Relaxed structures: Fm-3m Ac(111) on P6/mmm TaB2(0001)

4 cells of Ac(111) on 7 of TaB2(0001), with [1-10] along [5-4-10]; the film is strained by +1.9% and +1.9% in the plane and −0.8% along its normal. The learned potential PET-MAD placed the film on the substrate, for up to three pairs of terminations. DFT then relaxed up to 6 Å on each side of the interface, with the rest of the substrate held and the rest of the film rigid, and the same atoms of each slab alone.

The interface (Ac16B56Ta28), relaxed in r2SCAN+rVV10:
100
Lattice="-1.541 8.0072 0 -6.1639 -5.3381 0 0 0 38.4" pbc="T T F"
Ta -4.625 -2.67 7.453
Ta -6.166 -0.001 7.453
Ta -3.084 -0.001 7.453
Ta -0.002 -0.001 7.453
Ta -4.625 2.668 7.453
Ta -1.543 2.668 7.453
Ta -3.084 5.338 7.453
B -6.166 -3.56 9.005
B -6.166 -1.779 9.005
B -3.084 -1.779 9.005
B -4.625 -0.891 9.005
B -1.543 -0.891 9.005
B -4.625 0.89 9.005
B -1.543 0.89 9.005
B -6.166 1.778 9.005
B -3.084 1.778 9.005
B -6.166 3.559 9.005
B -3.084 3.559 9.005
B -4.625 4.447 9.005
B -1.543 4.447 9.005
B -1.543 6.228 9.005
Ta -4.623 -2.67 10.67
Ta -6.164 -0.001 10.67
Ta -3.082 -0.001 10.67
Ta -4.623 2.668 10.67
Ta -1.541 2.668 10.67
Ta -3.082 5.337 10.67
Ta -1.541 8.006 10.67
B -6.164 -3.559 12.327
B -6.164 -1.779 12.327
B -3.082 -1.779 12.327
B -4.623 -0.89 12.327
B -1.541 -0.89 12.327
B -4.623 0.89 12.327
B -1.541 0.89 12.327
B -6.164 1.779 12.327
B -3.082 1.779 12.327
B -6.164 3.559 12.327
B -3.082 3.559 12.327
B -4.623 4.448 12.327
B -1.541 4.448 12.327
B -1.541 6.228 12.327
Ta -4.623 -2.669 13.982
Ta -6.164 0 13.982
Ta -3.082 0 13.982
Ta 0 0 13.982
Ta -4.623 2.669 13.982
Ta -1.541 2.669 13.982
Ta -3.082 5.338 13.982
B -6.164 -3.56 15.635
B -6.165 -1.781 15.62
B -3.079 -1.778 15.637
B -4.615 -0.888 15.637
B -4.624 0.885 15.632
B -1.546 0.881 15.639
B -6.166 1.783 15.623
B -3.08 1.778 15.622
B -6.169 3.559 15.632
B -3.083 3.561 15.629
B -4.618 4.456 15.627
B -1.54 4.456 15.636
B -1.547 6.231 15.638
B -1.539 -0.887 15.653
Ta -4.619 -2.67 17.226
Ta -6.168 0.005 17.226
Ta -4.622 2.674 17.21
Ta -1.544 2.664 17.227
Ta -6.161 -5.333 17.273
Ta -3.084 0.003 17.274
Ta -3.083 5.34 17.273
B -6.162 -1.78 18.822
B -4.638 0.898 18.918
B -6.151 1.775 18.869
B -3.091 1.795 18.864
B -3.077 3.537 18.918
B -6.141 3.568 18.92
B -4.638 4.44 18.866
B -6.15 -3.548 18.952
B -3.103 -1.773 18.971
B -4.645 -0.875 18.964
B -1.519 0.91 18.979
B -1.545 4.431 18.961
B -1.525 6.201 18.977
B -1.545 -0.888 19.063
Ac -3.2 0.581 21.341
Ac -3.555 4.928 21.343
Ac -7.136 2.468 21.356
Ac -6.197 -1.797 21.498
Ac -4.579 -3.646 24.69
Ac -1.555 -1.079 24.706
Ac -5.467 0.32 24.706
Ac -2.36 2.869 24.727
Ac -3.917 -1.506 28.018
Ac -0.835 1.163 28.018
Ac -4.687 2.497 28.018
Ac -1.605 5.166 28.018
Ac -6.24 -1.936 31.087
Ac -3.158 0.733 31.087
Ac -7.01 2.068 31.087
Ac -3.928 4.737 31.087

The strained slab of Fm-3m Ac(111) alone (Ac16), relaxed in r2SCAN+rVV10:
16
Lattice="-1.541 8.0072 0 -6.1639 -5.3381 0 0 0 22.4" pbc="T T F"
Ac -6.087 -1.667 6.354
Ac -3.005 1.002 6.354
Ac -6.857 2.336 6.354
Ac -3.775 5.005 6.354
Ac -4.603 -3.608 9.436
Ac -1.521 -0.939 9.436
Ac -5.374 0.396 9.436
Ac -2.292 3.064 9.436
Ac -3.823 -1.369 12.794
Ac -0.741 1.3 12.794
Ac -4.594 2.635 12.794
Ac -1.512 5.304 12.794
Ac -6.146 -1.798 15.863
Ac -3.064 0.871 15.863
Ac -6.917 2.206 15.863
Ac -3.835 4.875 15.863

The interface (Ac16B56Ta28), relaxed in r2SCAN+rVV10:
100
Lattice="-1.541 8.0072 0 -6.1639 -5.3381 0 0 0 38.4" pbc="T T F"
B -6.162 -3.561 7.373
B -6.163 -1.782 7.373
B -3.081 -1.782 7.373
B -4.621 -0.891 7.373
B -1.539 -0.892 7.373
B -4.622 0.887 7.373
B -1.54 0.887 7.373
B -6.162 1.777 7.373
B -3.08 1.778 7.373
B -6.163 3.556 7.373
B -3.081 3.556 7.373
B -4.621 4.447 7.373
B -1.539 4.447 7.373
B -1.54 6.225 7.373
Ta -4.623 -2.671 9.002
Ta -6.164 -0.002 9.002
Ta -3.082 -0.002 9.002
Ta -4.623 2.667 9.002
Ta -1.541 2.667 9.002
Ta -3.082 5.336 9.002
Ta -1.541 8.005 9.002
B -6.164 -3.559 10.638
B -6.165 -1.779 10.638
B -3.083 -1.78 10.638
B -4.623 -0.89 10.638
B -1.541 -0.89 10.638
B -4.624 0.89 10.638
B -1.542 0.89 10.638
B -6.164 1.779 10.638
B -3.082 1.779 10.638
B -6.165 3.559 10.638
B -3.083 3.559 10.638
B -4.623 4.448 10.638
B -1.541 4.448 10.638
B -1.542 6.228 10.638
Ta -4.623 -2.669 12.279
Ta -6.164 0 12.279
Ta -3.082 0 12.279
Ta 0 0 12.279
Ta -4.623 2.669 12.279
Ta -1.541 2.669 12.279
Ta -3.082 5.338 12.279
B -6.164 -3.559 13.935
B -6.164 -1.779 13.935
B -3.082 -1.779 13.935
B -4.623 -0.89 13.935
B -1.541 -0.89 13.935
B -4.623 0.89 13.935
B -1.541 0.89 13.935
B -6.164 1.779 13.935
B -3.082 1.779 13.935
B -6.164 3.559 13.935
B -3.082 3.559 13.935
B -4.623 4.448 13.935
B -1.541 4.448 13.935
B -1.541 6.228 13.935
Ta -4.622 -2.67 15.575
Ta -6.16 0.001 15.57
Ta -3.083 -0.003 15.57
Ta -7.702 2.668 15.573
Ta -4.622 2.67 15.57
Ta -1.539 2.673 15.573
Ta -3.081 5.338 15.579
B -6.149 -3.551 17.245
B -1.53 -0.9 17.242
B -1.537 0.888 17.227
B -3.089 1.784 17.237
B -6.159 -1.776 17.255
B -3.083 -1.791 17.253
B -4.626 -0.889 17.256
B -4.632 0.889 17.254
B -6.159 1.774 17.259
B -6.151 3.562 17.262
B -3.091 3.564 17.256
B -4.619 4.449 17.275
B -1.531 4.454 17.257
B -1.534 6.219 17.262
Ta -3.061 -0.012 18.732
Ta -1.562 2.667 18.739
Ta -6.153 -5.314 18.76
Ta -4.627 -2.649 18.84
Ta -4.625 2.636 18.82
Ta -3.066 5.343 18.817
Ta -6.153 -0.008 18.858
Ac -3.855 0.208 21.678
Ac -0.659 3.052 21.675
Ac -4.515 4.317 21.723
Ac -1.355 7.01 21.678
Ac -4.329 -1.883 24.926
Ac -1.222 0.818 24.904
Ac -5.054 2.113 24.931
Ac -1.945 4.847 24.928
Ac -6.631 -2.427 28.149
Ac -3.549 0.242 28.149
Ac -7.402 1.576 28.149
Ac -4.32 4.245 28.149
Ac -5.102 -4.191 31.218
Ac -2.02 -1.522 31.218
Ac -5.872 -0.188 31.218
Ac -2.79 2.482 31.218
